Relaxed structures from a DFT study of Cr on Sc's site in ScAl7N8 (Cm)

They can include metastable forms and reference structures, such as a clean host or a free molecule. Learned potentials proposed many of the starting structures, and made any amorphous part.

A periodic cell (Al28CrN32Sc3, charge +3), relaxed in DD-RSH-CAM:
64
Lattice="-5.0116 6.3218 5.4805 5.0116 6.3218 -5.4805 -5.0257 6.3218 -5.484" pbc="T T T"
Al 0.055 11.098 -8.171
N -0.617 9.532 -7.456
Al -2.498 9.506 -7.347
Al -2.456 12.643 -7.3
N -0.531 12.643 -7.279
Cr -4.969 6.322 -5.477
Al -0.025 6.322 -5.47
N 1.896 6.321 -5.469
N 2.066 9.447 -5.469
Al -4.944 9.505 -5.524
N -3.026 9.495 -5.477
Sc -0.029 9.497 -5.488
N -2.977 12.643 -5.483
Al -4.944 15.783 -5.523
N -3.026 15.792 -5.477
N -5.508 7.736 -4.65
Al 2.471 7.867 -4.567
N -5.508 17.551 -4.65
N -0.648 7.807 -4.525
Al -2.5 7.961 -4.502
N -5.588 10.908 -4.503
Al -2.464 11.106 -4.524
Al -2.464 14.181 -4.524
N -5.587 14.378 -4.502
N -0.575 11.167 -4.433
Al 0.022 4.782 -2.758
N 1.954 4.763 -2.759
Al 0.023 7.86 -2.758
N 1.954 7.88 -2.758
N -3.082 4.727 -2.721
Al -4.957 7.867 -2.691
N -3.082 7.916 -2.72
Al -4.985 11.023 -2.741
Al 0.072 11.014 -2.71
N -3.057 11.068 -2.705
N -3.057 14.218 -2.705
Al -4.985 14.264 -2.74
N -5.627 9.433 -1.976
N -0.608 6.322 -1.928
Al -7.509 9.459 -1.866
Al -7.476 12.643 -1.923
Al -2.437 3.151 -1.814
N -0.521 3.177 -1.831
Al -2.486 6.322 -1.833
Al -2.435 9.492 -1.813
N -0.52 9.465 -1.831
N -5.589 12.643 -1.833
Al -2.596 12.643 -1.79
N -0.513 12.644 -1.623
N -3 6.322 0.026
Sc -0.023 6.321 0.019
Sc -5.041 9.468 -0.007
N -2.946 9.517 0.011
N -8.256 12.643 -0.005
Al -4.959 6.32 0.07
Al -2.447 4.702 0.935
Al -2.447 7.941 0.935
Al -2.54 11.098 0.914
N -5.586 7.797 1.047
Al -7.511 11.004 0.978
N -5.66 11.158 0.955
N -3.064 4.741 2.757
N -3.064 7.901 2.757
Al -4.94 7.951 2.77

A periodic cell (Al28CrN32Sc3, charge +2, net moment 1 μB), relaxed in DD-RSH-CAM:
64
Lattice="-5.0116 6.3218 5.4805 5.0116 6.3218 -5.4805 -5.0257 6.3218 -5.484" pbc="T T T"
Al 0.043 11.089 -8.204
N -0.619 9.525 -7.459
Al -2.505 9.501 -7.35
Al -2.453 12.642 -7.307
N -0.531 12.642 -7.292
Al -2.504 15.784 -7.349
Cr -4.991 6.32 -5.475
Al -0.004 6.32 -5.472
N 1.922 6.321 -5.474
Al -4.956 9.483 -5.513
N -3.025 9.491 -5.484
Sc -0.028 9.496 -5.49
N 2.066 9.451 -5.48
N -2.973 12.642 -5.488
Al -4.956 15.801 -5.512
N -3.025 15.793 -5.483
N -5.517 7.795 -4.641
Al 2.506 7.875 -4.57
N -5.518 17.489 -4.641
N -0.64 7.804 -4.53
Al -2.504 7.926 -4.523
N -5.592 10.919 -4.51
Al -2.469 11.094 -4.531
Al -2.469 14.189 -4.531
N -5.592 14.365 -4.51
N -0.579 11.167 -4.445
Al 0.024 4.773 -2.765
N 1.953 4.763 -2.763
Al 0.023 7.867 -2.765
N 1.953 7.878 -2.763
N -3.084 4.729 -2.729
Al -4.968 7.873 -2.724
N -3.084 7.912 -2.728
Al -4.988 11.028 -2.746
Al 0.059 11.046 -2.706
N -3.065 11.064 -2.712
N -3.065 14.22 -2.712
Al -4.988 14.256 -2.745
N -5.63 9.437 -1.978
N -0.611 6.32 -1.94
Al -7.486 12.642 -1.881
Al -2.434 3.155 -1.828
N -0.518 3.172 -1.839
Al -2.493 6.32 -1.839
Al -2.434 9.486 -1.828
N -0.518 9.468 -1.839
N -5.582 12.642 -1.833
Al -2.545 12.642 -1.805
N -0.555 12.642 -1.687
N -3.006 6.32 0.021
Sc -0.019 6.32 0.005
Sc -5.04 9.466 -0.01
N -2.946 9.511 0.001
N -8.204 12.642 -0.008
Al -4.966 6.32 0.054
Al -2.453 4.704 0.936
Al -2.453 7.937 0.936
Al -2.505 11.088 0.91
N -5.591 7.795 1.035
Al -7.516 11.037 0.957
N -5.651 11.158 0.951
N -3.066 4.744 2.754
Al -4.952 7.917 2.774
N -3.066 7.896 2.754

A periodic cell (Al28CrN32Sc3, charge +1, net moment 2 μB), relaxed in DD-RSH-CAM:
64
Lattice="-5.0116 6.3218 5.4805 5.0116 6.3218 -5.4805 -5.0257 6.3218 -5.484" pbc="T T T"
Al 0.035 11.079 -8.22
N -0.622 9.515 -7.442
Al -2.51 9.498 -7.339
Al -2.45 12.643 -7.305
N -0.529 12.644 -7.29
Al -2.509 15.789 -7.339
Cr -4.998 6.321 -5.479
N -3.119 6.322 -5.484
Al 0.013 6.322 -5.461
N 1.943 6.322 -5.468
Al -4.971 9.467 -5.484
N -3.029 9.489 -5.474
Sc -0.024 9.492 -5.483
N 2.061 9.465 -5.476
N -2.971 12.643 -5.482
Al -4.971 15.819 -5.484
N -3.028 15.798 -5.474
N -5.551 7.844 -4.587
Al 2.537 7.888 -4.56
N -5.551 17.443 -4.586
N -0.624 7.806 -4.517
Al -2.501 7.9 -4.534
N -5.594 10.933 -4.502
Al -2.469 11.088 -4.53
N -0.581 11.164 -4.453
Al -2.469 14.198 -4.53
N -5.594 14.354 -4.501
Al 0.024 4.769 -2.753
Al 0.024 7.873 -2.753
N -3.081 4.728 -2.724
N 1.947 4.761 -2.749
Al -4.976 7.886 -2.741
N -3.08 7.915 -2.724
N 1.948 7.882 -2.749
Al -4.99 11.034 -2.736
N -3.069 11.063 -2.713
Al 0.046 11.066 -2.701
N -3.069 14.223 -2.713
Al -4.99 14.253 -2.736
N -5.633 9.449 -1.962
N -0.615 6.321 -1.933
Al -2.436 3.159 -1.823
N -0.519 3.17 -1.828
Al -2.5 6.321 -1.841
Al -2.435 9.485 -1.823
N -0.518 9.473 -1.829
Al -7.485 12.643 -1.847
N -5.573 12.643 -1.824
Al -2.519 12.643 -1.808
N -0.562 12.644 -1.753
N -3.012 6.321 0.022
Sc -0.016 6.321 0.009
Sc -5.035 9.473 -0.002
N -2.951 9.499 0.005
Al -4.974 6.321 0.05
Al -2.455 4.712 0.946
Al -2.455 7.931 0.946
Al -7.513 11.064 0.947
Al -2.474 11.077 0.921
N -5.592 7.801 1.027
N -5.636 11.158 0.963
N -3.069 4.746 2.76
Al -4.965 7.899 2.779
N -3.069 7.896 2.76

A periodic cell (Al28CrN32Sc3, net moment 3 μB), relaxed in DD-RSH-CAM:
64
Lattice="-5.0116 6.3218 5.4805 5.0116 6.3218 -5.4805 -5.0257 6.3218 -5.484" pbc="T T T"
Al 0.028 11.068 -8.221
N -0.629 9.498 -7.424
Al -2.516 9.489 -7.33
Al -2.447 12.643 -7.303
N -0.532 12.643 -7.288
Al -2.517 15.797 -7.33
N -3.055 6.322 -5.483
Al 0.025 6.322 -5.455
N 1.973 6.322 -5.472
Al -4.984 9.452 -5.46
N -3.034 9.483 -5.468
Sc -0.01 9.477 -5.486
N 2.068 9.468 -5.475
N -2.967 12.643 -5.477
Al -4.985 15.835 -5.461
N -3.034 15.804 -5.468
N -0.611 7.806 -4.506
N -5.565 7.909 -4.514
Al -2.501 7.877 -4.539
Al 2.569 7.897 -4.541
N -5.596 10.949 -4.502
Al -2.466 11.078 -4.536
N -0.579 11.146 -4.491
Al -2.466 14.209 -4.536
N -5.596 14.338 -4.502
N -5.565 17.378 -4.515
N -3.077 4.727 -2.717
Al 0.022 4.765 -2.744
N 1.939 4.759 -2.734
Al -4.983 7.897 -2.74
N -3.078 7.916 -2.717
Al 0.022 7.878 -2.744
N 1.939 7.883 -2.734
Al -4.996 11.036 -2.736
N -3.08 11.053 -2.723
Al 0.036 11.083 -2.727
N -3.08 14.233 -2.723
Al -4.996 14.251 -2.736
N -0.62 6.321 -1.928
N -5.641 9.466 -1.943
N -0.601 12.643 -1.917
Al -2.434 3.158 -1.824
N -0.519 3.16 -1.827
Al -2.507 6.321 -1.841
Al -2.435 9.485 -1.824
N -0.52 9.482 -1.827
Al -7.487 12.643 -1.824
N -5.562 12.643 -1.823
Al -2.499 12.643 -1.84
Al -4.981 6.321 0.039
N -3.018 6.322 0.021
Sc -0.01 6.322 0.007
Sc -5.022 9.488 -0.005
N -2.944 9.496 0.005
Cr -0.004 12.644 -0.019
Al -2.455 4.716 0.946
Al -2.454 7.926 0.946
Al -7.513 11.087 0.941
Al -2.443 11.068 0.939
N -5.591 7.818 0.99
N -5.622 11.159 0.974
N -3.07 4.747 2.753
Al -4.976 7.881 2.753
N -3.07 7.895 2.753

A periodic cell (Al28CrN32Sc3, charge -1, net moment 4 μB), relaxed in DD-RSH-CAM:
64
Lattice="-5.0116 6.3218 5.4805 5.0116 6.3218 -5.4805 -5.0257 6.3218 -5.484" pbc="T T T"
Al 0.015 11.055 -8.229
N -0.631 9.483 -7.405
Al -2.518 9.485 -7.325
Al -2.444 12.644 -7.304
N -0.533 12.644 -7.289
Al -2.519 15.802 -7.329
Al 0.016 6.32 -5.456
N 1.965 6.321 -5.467
Al -4.999 9.447 -5.452
N -3.035 9.486 -5.467
Sc -0.009 9.478 -5.478
N 2.056 9.482 -5.487
N -2.957 12.643 -5.475
Al -4.993 15.839 -5.452
N -3.033 15.797 -5.467
Al -2.493 7.869 -4.551
N -0.595 7.811 -4.497
Al 2.579 7.908 -4.543
N -5.614 8.011 -4.481
N -5.596 10.976 -4.508
Al -2.46 11.074 -4.533
N -0.577 11.145 -4.49
Al -2.46 14.211 -4.534
N -5.597 14.313 -4.508
N -5.606 17.273 -4.469
Al -5.001 7.911 -2.759
N -3.081 4.73 -2.725
Al 0.022 4.762 -2.739
N 1.932 4.759 -2.721
N -3.085 7.915 -2.726
Al 0.021 7.881 -2.74
N 1.931 7.883 -2.723
Al -4.996 11.039 -2.741
N -3.085 11.048 -2.727
Al 0.026 11.103 -2.707
Al -4.997 14.249 -2.741
N -3.087 14.242 -2.728
N -0.636 12.654 -1.971
N -0.631 6.322 -1.933
N -5.644 9.483 -1.929
Al -2.44 3.165 -1.829
N -0.527 3.17 -1.828
Al -2.518 6.323 -1.847
Al -2.44 9.48 -1.828
N -0.527 9.478 -1.828
Al -7.472 12.642 -1.819
N -5.545 12.644 -1.835
Al -2.494 12.647 -1.839
Al -4.987 6.321 0.039
N -3.026 6.322 0.017
Sc 0 6.323 -0.003
Sc -5.018 9.486 -0.001
N -2.951 9.484 -0.002
Cr -9.984 12.612 -0.032
N -7.942 12.636 -0.011
Al -2.454 4.719 0.942
Al -2.453 7.922 0.944
Al -7.497 11.09 0.93
Al -2.436 11.057 0.944
N -5.588 7.821 0.986
N -5.602 11.15 0.984
N -3.07 4.75 2.747
N -3.069 7.895 2.75
Al -4.986 7.873 2.769

A periodic cell (Al28CrN32Sc3, charge -2, net moment 5 μB), relaxed in DD-RSH-CAM:
64
Lattice="-5.0116 6.3218 5.4805 5.0116 6.3218 -5.4805 -5.0257 6.3218 -5.484" pbc="T T T"
Al 0.007 11.067 -8.257
N -0.632 9.486 -7.409
Al -2.515 9.486 -7.328
Al -2.442 12.643 -7.297
N -0.535 12.643 -7.278
Al -0.063 6.321 -5.458
N 1.885 6.322 -5.468
Al -4.998 9.413 -5.452
N -3.027 9.492 -5.466
Sc -0.006 9.485 -5.48
N 2.052 9.48 -5.491
N -2.958 12.643 -5.466
N -3.027 15.795 -5.466
Al -4.998 15.874 -5.452
Al -2.477 7.873 -4.55
Al 2.566 7.881 -4.554
N -0.578 7.839 -4.477
N -5.649 8.022 -4.466
N -5.595 10.969 -4.519
Al -2.457 11.075 -4.524
N -0.574 11.144 -4.487
Al -2.457 14.211 -4.524
N -5.595 14.318 -4.52
N -5.649 17.265 -4.467
Al -5.005 7.898 -2.776
Al -4.997 11.03 -2.75
Al -4.997 14.256 -2.751
N -3.083 4.73 -2.726
Al 0.027 4.755 -2.731
N 1.929 4.764 -2.711
N -3.083 7.912 -2.726
Al 0.026 7.888 -2.731
N 1.929 7.878 -2.712
N -3.095 11.037 -2.727
Al 0.021 11.114 -2.681
N -3.095 14.25 -2.727
N -0.695 12.643 -1.999
N -0.633 6.322 -1.932
N -5.644 9.479 -1.928
N -5.535 12.643 -1.875
Al -2.443 3.165 -1.83
N -0.532 3.168 -1.824
Al -2.52 6.321 -1.849
Al -7.527 9.479 -1.848
Al -2.444 9.478 -1.83
N -0.533 9.475 -1.824
Al -7.464 12.644 -1.822
Al -2.512 12.643 -1.815
Al -4.987 6.322 0.048
N -3.025 6.321 0.018
Sc -0.001 6.322 -0.002
Sc -5.017 9.479 0
N -2.959 9.485 -0.011
Cr -9.885 12.644 -0.048
N -7.747 12.643 -0.009
Al -2.452 4.711 0.938
Al -2.452 7.932 0.938
Al -7.489 11.092 0.93
Al -2.445 11.084 0.926
N -5.586 7.821 0.994
N -5.59 11.125 1.004
N -3.066 4.747 2.741
N -3.067 7.896 2.741
Al -4.991 7.851 2.8

A periodic cell (Al28CrN32Sc3, charge -3, net moment 4 μB), relaxed in DD-RSH-CAM:
64
Lattice="-5.0116 6.3218 5.4805 5.0116 6.3218 -5.4805 -5.0257 6.3218 -5.484" pbc="T T T"
Al 0.008 11.086 -8.28
N -0.613 9.495 -7.466
Al -2.497 9.483 -7.342
Al -2.446 12.648 -7.287
N -0.537 12.639 -7.25
Al -2.513 15.795 -7.311
N 1.862 6.317 -5.469
Cr -4.847 6.565 -5.491
Al -4.925 9.209 -5.544
Sc -0.106 9.496 -5.496
N 1.967 9.475 -5.501
N -2.88 9.56 -5.468
N -2.952 12.657 -5.457
N -3.032 15.786 -5.455
Al -4.998 15.867 -5.457
Al -2.534 7.858 -4.611
N -0.603 7.818 -4.488
Al 2.468 7.892 -4.535
N -5.585 10.908 -4.536
Al -2.427 11.109 -4.511
N -0.547 11.17 -4.47
Al -2.433 14.209 -4.505
N -5.572 14.307 -4.548
N -5.598 17.339 -4.527
N -5.789 8.022 -4.357
Al -5.003 11.008 -2.77
Al -4.992 14.247 -2.773
N -3.102 4.744 -2.742
Al 0.02 4.773 -2.742
N 1.942 4.771 -2.728
Al -5.03 7.904 -2.737
N -3.098 7.921 -2.736
Al -0.002 7.889 -2.734
N 1.886 7.881 -2.68
N -3.102 11.039 -2.728
Al 0.028 11.104 -2.692
N -3.095 14.243 -2.722
N -0.705 12.58 -1.958
N -0.599 3.252 -1.865
Al -2.525 6.324 -1.865
N -0.642 6.333 -1.937
N -5.64 9.484 -1.879
N -5.531 12.638 -1.894
Al -2.474 3.182 -1.828
Al -2.443 9.487 -1.842
N -0.534 9.478 -1.832
Al -7.454 12.636 -1.847
Al -2.516 12.636 -1.806
N -3.005 6.315 0.004
Sc 0.001 6.271 -0.006
Sc -4.993 9.46 0.047
N -2.93 9.49 -0.015
N -7.747 12.566 -0.04
Al -5.092 12.632 0.006
Al -4.964 6.337 0.083
Al -2.442 4.671 0.919
Al -2.426 7.923 0.917
Al -7.475 11.06 0.933
Al -2.416 11.104 0.907
N -5.582 11.123 0.995
N -5.562 7.816 1.059
N -3.061 4.731 2.736
N -3.002 7.892 2.702
Al -4.934 7.857 2.998
